Relaxed surfaces of AlF3 (R-3c)

Miller indices refer to the conventional cell with roughly a = 4.9 Å, c = 12.4 Å. A slab's termination, or an adsorbate's site, needn't be the most stable one. Unless it was free, the lattice is the bulk crystal's, which may come from another functional.

A (10-10) slab (12 Al and 36 F atoms), relaxed in r2SCAN:
48
Lattice="4.8841 0 0 0 12.4829 0 0 0 21.6488" pbc="T T F"
F 2.028 2.566 6.097
F 2.856 8.807 6.097
F 4.435 5.067 7.423
F 0.449 11.309 7.423
F 3.948 1.019 7.528
Al 2.564 2.015 7.52
F 0.936 7.26 7.528
Al 2.32 8.257 7.52
F 1.446 1.028 8.36
F 3.438 7.269 8.36
F 2.88 3.186 8.733
Al 4.861 6.109 8.656
F 2.004 9.427 8.733
Al 0.023 12.35 8.656
F 1.503 5.264 9.127
F 3.381 11.505 9.127
F 3.909 5.225 9.927
F 0.976 11.467 9.927
F 4.461 1.079 9.989
F 0.423 7.321 9.989
Al 2.463 4.217 10.206
Al 2.421 10.458 10.206
F 1.021 3.151 10.448
F 3.863 9.393 10.448
F 3.463 3.09 11.201
F 1.421 9.332 11.201
Al 0.021 2.025 11.443
Al 4.863 8.266 11.443
F 1.466 1.016 11.721
F 2.019 5.162 11.66
F 3.418 7.258 11.721
F 2.865 11.404 11.66
F 3.945 0.978 12.521
F 0.939 7.219 12.521
F 0.438 3.056 12.916
F 4.446 9.297 12.916
Al 2.419 0.133 12.993
Al 2.465 6.374 12.993
F 3.888 5.213 13.289
F 0.996 11.455 13.289
Al 0.122 4.226 14.129
F 1.506 5.223 14.121
Al 4.762 10.468 14.129
F 3.378 11.464 14.121
F 1.993 1.174 14.226
F 2.891 7.416 14.226
F 4.47 3.676 15.552
F 0.414 9.917 15.552

A (10-10) slab with CO added as an adsorbate (24 Al, 1 C, 72 F and 1 O atoms), relaxed in r2SCAN with the first 52 atoms held:
98
Lattice="9.7682 0 0 0 12.4829 0 0 0 21.6488" pbc="T T F"
F 2.028 2.566 4.847
F 6.912 2.566 4.847
F 2.856 8.807 4.847
F 7.74 8.807 4.847
F 4.435 5.067 6.173
F 9.319 5.067 6.173
F 0.449 11.309 6.173
F 5.333 11.309 6.173
F 3.948 1.019 6.278
F 8.832 1.019 6.278
Al 2.564 2.015 6.27
Al 7.448 2.015 6.27
F 0.936 7.26 6.278
F 5.82 7.26 6.278
Al 2.32 8.257 6.27
Al 7.204 8.257 6.27
F 1.446 1.028 7.11
F 6.33 1.028 7.11
F 3.438 7.269 7.11
F 8.322 7.269 7.11
Al 4.861 6.109 7.406
Al 9.745 6.109 7.406
Al 0.023 12.35 7.406
Al 4.907 12.35 7.406
F 2.88 3.186 7.483
F 7.764 3.186 7.483
F 2.004 9.427 7.483
F 6.888 9.427 7.483
F 1.503 5.264 7.877
F 6.387 5.264 7.877
F 3.381 11.505 7.877
F 8.265 11.505 7.877
F 4.461 1.079 8.739
F 9.345 1.079 8.739
F 3.909 5.225 8.677
F 8.793 5.225 8.677
F 0.423 7.321 8.739
F 5.307 7.321 8.739
F 0.976 11.467 8.677
F 5.86 11.467 8.677
Al 2.463 4.217 8.956
Al 7.347 4.217 8.956
Al 2.421 10.458 8.956
Al 7.305 10.458 8.956
F 1.021 3.151 9.198
F 5.905 3.151 9.198
F 3.863 9.393 9.198
F 8.747 9.393 9.198
F 3.463 3.09 9.951
F 8.348 3.09 9.951
F 1.421 9.332 9.951
F 6.305 9.332 9.951
Al 0.014 2.036 10.203
Al 4.903 2.028 10.191
Al 4.873 8.253 10.199
Al 9.744 8.266 10.185
F 2.022 5.16 10.415
F 6.89 5.158 10.401
F 8.295 7.27 10.448
F 2.871 11.408 10.406
F 7.747 11.401 10.413
F 1.461 1.024 10.494
F 6.341 1.012 10.482
F 3.428 7.248 10.487
F 3.935 0.987 11.282
F 8.822 0.971 11.273
F 0.943 7.245 11.262
F 5.852 7.219 11.277
Al 2.421 0.116 11.733
Al 7.299 0.127 11.744
F 0.403 3.043 11.701
F 5.325 3.057 11.666
Al 7.4 6.35 11.733
F 4.449 9.285 11.672
F 9.318 9.295 11.663
Al 2.441 6.379 11.753
F 8.835 5.222 11.929
F 0.998 11.442 12.031
F 5.884 11.44 12.046
F 3.86 5.206 12.075
Al 5.025 4.238 12.869
F 6.404 5.227 12.863
F 1.419 5.302 12.872
Al 4.765 10.452 12.881
Al 9.645 10.456 12.871
F 3.382 11.452 12.866
F 8.268 11.461 12.877
F 1.993 1.123 13.007
F 6.873 1.152 12.992
Al 0.08 4.199 12.961
F 2.886 7.426 12.981
F 7.82 7.393 12.971
F 8.713 3.925 14.128
F 4.446 3.664 14.275
F 0.415 9.934 14.306
F 5.282 9.919 14.319
C 1.325 3.107 14.451
O 1.734 2.673 15.397

A (10-10) slab (24 Al and 72 F atoms), relaxed in r2SCAN with the first 52 atoms held:
96
Lattice="9.7682 0 0 0 12.4829 0 0 0 21.6488" pbc="T T F"
F 2.028 2.566 4.847
F 6.912 2.566 4.847
F 2.856 8.807 4.847
F 7.74 8.807 4.847
F 4.435 5.067 6.173
F 9.319 5.067 6.173
F 0.449 11.309 6.173
F 5.333 11.309 6.173
F 3.948 1.019 6.278
F 8.832 1.019 6.278
Al 2.564 2.015 6.27
Al 7.448 2.015 6.27
F 0.936 7.26 6.278
F 5.82 7.26 6.278
Al 2.32 8.257 6.27
Al 7.204 8.257 6.27
F 1.446 1.028 7.11
F 6.33 1.028 7.11
F 3.438 7.269 7.11
F 8.322 7.269 7.11
Al 4.861 6.109 7.406
Al 9.745 6.109 7.406
Al 0.023 12.35 7.406
Al 4.907 12.35 7.406
F 2.88 3.186 7.483
F 7.764 3.186 7.483
F 2.004 9.427 7.483
F 6.888 9.427 7.483
F 1.503 5.264 7.877
F 6.387 5.264 7.877
F 3.381 11.505 7.877
F 8.265 11.505 7.877
F 4.461 1.079 8.739
F 9.345 1.079 8.739
F 3.909 5.225 8.677
F 8.793 5.225 8.677
F 0.423 7.321 8.739
F 5.307 7.321 8.739
F 0.976 11.467 8.677
F 5.86 11.467 8.677
Al 2.463 4.217 8.956
Al 7.347 4.217 8.956
Al 2.421 10.458 8.956
Al 7.305 10.458 8.956
F 1.021 3.151 9.198
F 5.905 3.151 9.198
F 3.863 9.393 9.198
F 8.747 9.393 9.198
F 3.463 3.09 9.951
F 8.348 3.09 9.951
F 1.421 9.332 9.951
F 6.305 9.332 9.951
Al 0.02 2.024 10.193
Al 4.904 2.024 10.193
Al 4.864 8.266 10.193
Al 9.748 8.266 10.194
F 2.02 5.162 10.41
F 6.904 5.162 10.411
F 2.864 11.403 10.411
F 7.748 11.403 10.411
F 1.466 1.016 10.472
F 6.35 1.016 10.473
F 3.418 7.258 10.472
F 8.303 7.257 10.474
F 3.945 0.977 11.272
F 8.829 0.977 11.272
F 0.939 7.219 11.272
F 5.824 7.219 11.272
Al 2.418 0.133 11.745
Al 7.303 0.132 11.745
F 0.439 3.056 11.665
F 5.322 3.055 11.667
Al 2.466 6.375 11.744
Al 7.35 6.374 11.745
F 4.446 9.297 11.667
F 9.33 9.297 11.667
F 3.889 5.214 12.041
F 8.771 5.211 12.044
F 0.996 11.455 12.043
F 5.88 11.454 12.043
Al 0.124 4.223 12.881
Al 5.006 4.224 12.881
F 1.506 5.223 12.87
F 6.389 5.221 12.872
Al 4.761 10.465 12.881
Al 9.646 10.466 12.881
F 3.378 11.463 12.872
F 8.263 11.463 12.872
F 1.994 1.176 12.977
F 6.879 1.175 12.977
F 2.891 7.418 12.976
F 7.775 7.416 12.978
F 4.47 3.67 14.302
F 9.365 3.667 14.304
F 0.41 9.912 14.304
F 5.292 9.911 14.304
